Tetragonal CsRb2TaPo4 from first principles

This crystal was derived from Rb3TaPo4 (I-43m; itself a constructed crystal) by replacing 33.3% of the Rb by Cs in an ordered pattern.

Method
Structure relaxed by r2SCAN in our DFT code. Also run on that structure: the hybrid HSE06 (our DFT code). Relaxed separately: PBEsol (our DFT code).

Computing times, on virtual CPUs of a shared AMD EPYC server
Method | k-points | One run
r2SCAN (our DFT code) | 5×5×5 | 3.1 min on 1 CPU
PBEsol (our DFT code) | 5×5×5 | 1.7 min on 1 CPU
TPSS (VASP) | 5×5×5 | not given
TM (VASP) | 5×5×5 | not given
DSH (VASP) | 3×3×3 | not given
HSE06 (our DFT code) | 3×3×3 | 98 s on 4 CPUs
One run is the wall time to compute the 8-atom cell from scratch, at fixed geometry with those k-points, plus any analysis of its bands, orbitals and charges, which differs between methods. One run of DSH (VASP) leaves out the run for its permittivity.

Spin-orbit coupling splits the 6p bands of Po by 2 eV or more, so the gaps, masses and densities of states of a method without it are rough.

Properties
Property | r2SCAN | HSE06 | PBEsol
Band gap (eV) | 1.39 | 1.75 | 1.05
Formation energy (eV/atom) | −0.745 | n/a | −0.492
Volume per atom (Å³) | 47.93 | n/a | 45.12
Harmonic-mean electron mass (m_e) | 0.791 | n/a | 0.706
Harmonic-mean hole mass (m_e) | 0.75 | n/a | 0.65
Mean electronic permittivity | 4.95 | n/a | n/a

In r2SCAN the gap is direct; the valence edge is mainly Po p; the conduction edge is mainly Ta d. The hybrid DSH in the program VASP disagrees on the band gap, giving 2.35 eV. The machine-learned potential PET-MAD-S 1.6 has no result, as it shrinks the cell's volume by over 3%, and such a cell with this element isn't given.

Stability
At 0 K, r2SCAN finds no imaginary vibration at the zone centre, though PBEsol finds almost no stiffness against one strain.

Structure
The crystal is tetragonal, I-42m (No. 121), with a = 9.025 Å, c = 9.415 Å. Its sites are Cs 2b (0, 0, 1/2); Rb 4c (0, 1/2, 0); Ta 2a (0, 0, 0); Po 8i (0.326, 0.326, 0.333). Cs has 4 Po at 3.84 Å; Rb has 4 Po at 3.69 Å; Ta has 4 Po at 2.71 Å.